Relaxed structures: Pmmn Ag3Sn(001) on P4/mbm Mo3B2(100)

2 cells of Ag3Sn(001) on 3 of Mo3B2(100), with [010] along [010]; the film is strained by −0.2% and −1.1% in the plane and +0.9% along its normal. The learned potential PET-MAD placed the film on the substrate, for up to three pairs of terminations. DFT then relaxed up to 6 Å on each side of the interface, with the rest of the substrate held and the rest of the film rigid, and the same atoms of each slab alone.

The interface (36 Ag, 24 B, 36 Mo and 12 Sn atoms), relaxed in r2SCAN+rVV10:
108
Lattice="0 6.0104 0 -9.4263 0 0 0 0 40.32" pbc="T T F"
Mo -7.855 0.924 6.917
Mo -4.713 0.924 6.917
Mo -1.57 0.924 6.917
B -6.284 5.398 7.265
B -3.142 5.398 7.265
B 0 5.398 7.265
Mo -9.424 3.009 7.673
Mo -6.281 3.009 7.673
Mo -3.139 3.009 7.673
B -6.284 0.691 8.494
B -3.142 0.691 8.494
B 0.001 0.691 8.494
Mo -7.855 4.936 8.849
Mo -4.713 4.936 8.849
Mo -1.571 4.936 8.849
Mo -7.856 1.992 9.672
Mo -4.714 1.992 9.672
Mo -1.572 1.992 9.672
B -6.285 3.67 10.079
B -3.143 3.67 10.079
B -0.001 3.67 10.079
Mo -6.284 6.007 10.787
Mo -3.142 6.007 10.787
Mo 0 6.007 10.787
B -6.284 2.329 11.415
B -3.142 2.329 11.415
B 0 2.329 11.415
Mo -7.855 4.043 11.799
Mo -4.713 4.043 11.799
Mo -1.571 4.043 11.799
Mo -7.855 1.047 12.69
Mo -4.713 1.047 12.691
Mo -1.571 1.051 12.688
B -6.284 5.327 13.099
B -3.139 5.328 13.108
B -0.003 5.328 13.108
Mo -6.284 3.002 13.738
Mo -3.139 3.008 13.751
Mo -0.003 3.008 13.751
B -6.284 0.65 14.429
B -3.135 0.666 14.43
B -0.007 0.666 14.43
Mo -7.858 4.992 14.837
Mo -4.71 4.992 14.837
Mo -1.571 4.998 14.853
Mo -7.857 1.895 15.641
Mo -4.711 1.895 15.642
Mo -1.571 1.927 15.665
B -6.284 3.652 15.999
B -3.133 3.704 16.07
B -0.008 3.704 16.069
Mo -6.284 0.024 16.844
Mo -3.138 0.043 16.837
Mo -0.003 0.043 16.836
B -6.284 2.288 17.292
B -9.413 2.36 17.266
B -3.155 2.36 17.267
Mo -7.795 3.944 17.603
Mo -4.772 3.944 17.603
Mo -1.571 3.958 17.722
Ag -9.084 2.252 19.506
Ag -3.482 2.251 19.508
Ag -6.284 1.881 19.596
Sn -8.94 5.455 19.571
Sn -3.627 5.456 19.573
Ag -6.284 4.797 20.064
Ag -1.57 3.884 20.698
Ag -1.569 0.809 20.828
Ag -8.467 0.865 22.02
Ag -4.09 0.864 22.029
Ag -8.486 3.844 21.99
Ag -4.079 3.844 21.988
Sn -6.281 2.352 22.918
Ag -6.281 5.339 23.017
Sn -1.566 2.385 23.094
Ag -1.567 5.317 23.154
Ag -8.637 2.343 24.78
Ag -3.924 2.343 24.78
Sn -8.637 5.348 24.754
Sn -3.924 5.348 24.754
Ag -6.28 0.84 25.634
Ag -1.567 0.84 25.634
Ag -6.28 3.846 25.634
Ag -1.567 3.846 25.634
Ag -8.637 0.841 27.334
Ag -3.924 0.841 27.334
Ag -8.637 3.845 27.334
Ag -3.924 3.845 27.334
Sn -6.28 2.343 28.214
Sn -1.567 2.343 28.214
Ag -6.28 5.348 28.188
Ag -1.567 5.348 28.188
Sn -8.637 5.346 29.941
Sn -3.924 5.346 29.941
Ag -8.638 2.341 30.003
Ag -3.925 2.341 30.003
Ag -6.279 0.865 30.811
Ag -1.566 0.865 30.811
Ag -6.279 3.815 30.814
Ag -1.565 3.815 30.814
Ag -8.635 0.87 32.564
Ag -3.921 0.87 32.564
Ag -8.633 3.813 32.568
Ag -3.92 3.813 32.568
Ag -6.278 5.347 33.224
Ag -1.565 5.347 33.224
Sn -6.279 2.343 33.449
Sn -1.566 2.343 33.449

The strained slab of Pmmn Ag3Sn(001) alone (36 Ag and 12 Sn atoms), relaxed in r2SCAN+rVV10:
48
Lattice="0 6.0104 0 -9.4263 0 0 0 0 28" pbc="T T F"
Sn -8.633 5.391 7.02
Sn -3.919 5.391 7.021
Ag -8.633 2.386 7.293
Ag -3.919 2.386 7.293
Ag -6.276 0.845 7.945
Ag -1.563 0.844 7.945
Ag -6.276 3.926 7.947
Ag -1.563 3.927 7.945
Ag -8.633 0.848 9.675
Ag -3.92 0.847 9.675
Ag -8.633 3.924 9.675
Ag -3.92 3.923 9.675
Sn -6.277 2.385 10.483
Sn -1.564 2.385 10.483
Ag -6.277 5.391 10.508
Ag -1.564 5.391 10.508
Ag -8.634 2.386 12.296
Ag -3.921 2.386 12.296
Sn -8.634 5.391 12.271
Sn -3.921 5.391 12.271
Ag -6.278 0.882 13.151
Ag -1.565 0.882 13.151
Ag -6.278 3.889 13.151
Ag -1.565 3.889 13.151
Ag -8.634 0.883 14.851
Ag -3.921 0.883 14.851
Ag -8.634 3.888 14.851
Ag -3.921 3.888 14.851
Sn -6.278 2.386 15.73
Sn -1.565 2.386 15.73
Ag -6.278 5.391 15.705
Ag -1.565 5.391 15.705
Ag -8.636 2.384 17.52
Ag -3.923 2.384 17.52
Sn -8.634 5.389 17.457
Sn -3.921 5.389 17.457
Ag -6.277 0.908 18.328
Ag -1.564 0.908 18.328
Ag -6.276 3.858 18.33
Ag -1.563 3.858 18.33
Ag -8.632 0.913 20.081
Ag -3.919 0.913 20.081
Ag -8.631 3.856 20.084
Ag -3.918 3.856 20.084
Ag -6.276 5.39 20.741
Ag -1.563 5.39 20.741
Sn -6.277 2.386 20.966
Sn -1.564 2.386 20.966

The interface (36 Ag, 24 B, 36 Mo and 12 Sn atoms), relaxed in r2SCAN+rVV10:
108
Lattice="0 6.0104 0 -9.4263 0 0 0 0 40.32" pbc="T T F"
B -9.424 2.411 6.81
B -6.282 2.411 6.81
B -3.14 2.411 6.81
Mo -7.857 3.976 7.117
Mo -4.715 3.976 7.117
Mo -1.573 3.976 7.117
Mo -7.855 1.036 7.81
Mo -4.713 1.036 7.81
Mo -1.571 1.036 7.81
B -9.425 5.343 8.224
B -6.283 5.343 8.224
B -3.141 5.343 8.224
Mo -6.286 3.031 8.963
Mo -3.144 3.031 8.963
Mo -0.002 3.031 8.963
B -6.284 0.703 9.525
B -3.142 0.703 9.525
B 0 0.703 9.525
Mo -7.854 5.011 9.998
Mo -4.712 5.011 9.998
Mo -1.569 5.011 9.998
Mo -7.855 1.947 10.906
Mo -4.713 1.947 10.906
Mo -1.571 1.947 10.906
B -6.284 3.688 11.254
B -3.142 3.688 11.254
B 0 3.688 11.254
Mo -6.284 0 11.929
Mo -3.142 0 11.929
Mo 0 0 11.929
B -6.288 2.329 12.606
B -3.138 2.329 12.606
B 0 2.329 12.619
Mo -7.862 4.041 12.973
Mo -4.713 4.034 12.953
Mo -1.565 4.041 12.973
Mo -4.713 1.046 13.888
Mo -7.86 1.053 13.903
Mo -1.566 1.053 13.903
B -6.295 5.347 14.229
B -3.131 5.347 14.229
B 0 5.346 14.248
Mo -6.296 3.008 14.927
Mo -3.131 3.008 14.928
Mo 0 3.01 14.975
B -6.294 0.697 15.651
B -3.133 0.697 15.652
B 0 0.716 15.682
Mo -4.714 4.978 15.925
Mo -7.872 5.003 15.96
Mo -1.554 5.003 15.96
Mo -4.714 1.982 16.788
Mo -7.841 1.945 16.873
Mo -1.585 1.945 16.873
B -6.285 3.757 17.108
B -3.142 3.757 17.108
B 0 3.751 17.223
Mo -6.047 5.9 17.931
Mo -3.381 5.9 17.931
Mo 0 5.927 17.98
Sn -7.533 3.955 19.173
Sn -1.893 3.956 19.171
Ag -7.509 1.269 19.757
Ag -1.918 1.27 19.755
Ag -4.714 1.623 19.994
Ag -4.716 4.745 20.359
Ag -0.002 5.595 20.812
Ag -0.002 2.791 20.937
Ag -6.824 2.933 21.989
Ag -2.612 2.933 21.984
Ag -6.958 5.861 22.208
Ag -2.48 5.86 22.202
Sn -4.718 1.36 23.043
Sn -0.008 1.224 23.167
Ag -4.718 4.37 23.205
Ag -0.008 4.273 23.261
Ag -7.077 1.317 24.897
Ag -2.364 1.317 24.897
Sn -7.077 4.322 24.871
Sn -2.364 4.322 24.871
Ag -4.72 2.82 25.751
Ag -0.007 2.82 25.751
Ag -4.72 5.824 25.751
Ag -0.007 5.824 25.751
Ag -7.077 2.819 27.451
Ag -2.364 2.819 27.451
Ag -7.077 5.826 27.451
Ag -2.364 5.826 27.451
Sn -4.72 1.317 28.331
Sn -0.007 1.317 28.331
Ag -4.72 4.322 28.305
Ag -0.007 4.322 28.305
Ag -7.078 1.316 30.12
Ag -2.365 1.316 30.12
Sn -7.077 4.32 30.058
Sn -2.364 4.32 30.058
Ag -4.719 2.79 30.931
Ag -0.005 2.79 30.931
Ag -4.719 5.85 30.928
Ag -0.006 5.85 30.928
Ag -7.073 2.787 32.685
Ag -2.36 2.787 32.685
Ag -7.075 5.855 32.681
Ag -2.361 5.855 32.681
Ag -4.718 4.322 33.342
Ag -0.005 4.322 33.342
Sn -4.719 1.317 33.566
Sn -0.006 1.317 33.566

The interface (36 Ag, 24 B, 36 Mo and 12 Sn atoms), relaxed in r2SCAN+rVV10:
108
Lattice="0 6.0104 0 -9.4263 0 0 0 0 40.32" pbc="T T F"
Mo -6.288 0.13 6.908
Mo -3.146 0.13 6.908
Mo -0.004 0.13 6.908
B -6.288 2.267 7.602
B -3.146 2.267 7.602
B -0.004 2.267 7.602
Mo -7.853 4.006 7.929
Mo -4.711 4.006 7.929
Mo -1.569 4.006 7.929
Mo -7.856 0.981 8.758
Mo -4.714 0.981 8.758
Mo -1.572 0.981 8.758
B -6.286 5.27 9.102
B -3.144 5.27 9.102
B -0.001 5.27 9.102
Mo -6.287 2.999 9.83
Mo -3.144 2.999 9.83
Mo -0.002 2.999 9.83
B -6.284 0.673 10.523
B -3.142 0.673 10.523
B 0 0.673 10.523
Mo -7.856 4.98 10.864
Mo -4.714 4.98 10.864
Mo -1.571 4.98 10.864
Mo -7.855 1.969 11.792
Mo -4.713 1.969 11.792
Mo -1.571 1.969 11.792
B -6.284 3.682 12.148
B -3.142 3.682 12.148
B 0 3.682 12.148
Mo -6.284 0 12.825
Mo -3.142 0 12.825
Mo 0 0 12.825
B -6.284 2.333 13.494
B -3.141 2.333 13.508
B -0.001 2.333 13.508
Mo -1.571 4.045 13.869
Mo -7.857 4.06 13.864
Mo -4.711 4.06 13.864
Mo -7.857 1.034 14.761
Mo -4.711 1.033 14.761
Mo -1.571 1.027 14.761
B -6.284 5.34 15.202
B -3.135 5.346 15.208
B -0.007 5.346 15.208
Mo -9.421 3.016 15.825
Mo -6.284 2.996 15.784
Mo -3.147 3.017 15.825
B -9.412 0.68 16.528
B -6.284 0.696 16.474
B -3.155 0.68 16.528
Mo -7.866 5 16.921
Mo -4.7 5 16.921
Mo -1.57 5.005 16.929
Mo -1.571 1.933 17.61
Mo -7.837 1.977 17.707
Mo -4.73 1.975 17.702
B -6.284 3.643 17.885
B -9.395 3.634 18.03
B -3.172 3.632 18.034
Sn -6.278 0.137 19.262
Sn -1.549 0.25 19.715
Ag -1.558 3.5 19.812
Ag -6.268 3.052 19.994
Ag -8.515 4.752 20.112
Ag -4.026 4.768 20.106
Ag -8.716 1.759 20.485
Ag -3.811 1.771 20.469
Ag -6.264 4.91 22.062
Ag -1.539 4.884 22.199
Ag -6.255 1.747 22.343
Ag -1.55 1.883 22.253
Sn -3.935 3.37 22.948
Ag -8.631 0.316 23.004
Ag -3.885 0.31 22.988
Sn -8.582 3.366 22.951
Sn -6.259 0.325 24.789
Sn -1.546 0.325 24.789
Ag -6.259 3.33 24.814
Ag -1.546 3.33 24.814
Ag -8.615 1.827 25.668
Ag -3.902 1.827 25.668
Ag -8.615 4.833 25.668
Ag -3.902 4.833 25.668
Ag -6.259 1.828 27.369
Ag -1.546 1.828 27.369
Ag -6.259 4.832 27.369
Ag -1.546 4.832 27.369
Ag -8.615 0.325 28.223
Ag -3.902 0.325 28.223
Sn -8.615 3.33 28.248
Sn -3.902 3.33 28.248
Sn -6.259 0.323 29.975
Sn -1.545 0.323 29.975
Ag -6.26 3.329 30.038
Ag -1.547 3.329 30.038
Ag -8.614 1.853 30.846
Ag -3.901 1.853 30.846
Ag -8.614 4.803 30.848
Ag -3.901 4.803 30.848
Ag -6.256 1.858 32.598
Ag -1.543 1.858 32.598
Ag -6.255 4.801 32.602
Ag -1.542 4.801 32.602
Ag -8.613 0.324 33.259
Ag -3.9 0.324 33.259
Sn -8.614 3.33 33.483
Sn -3.901 3.33 33.483
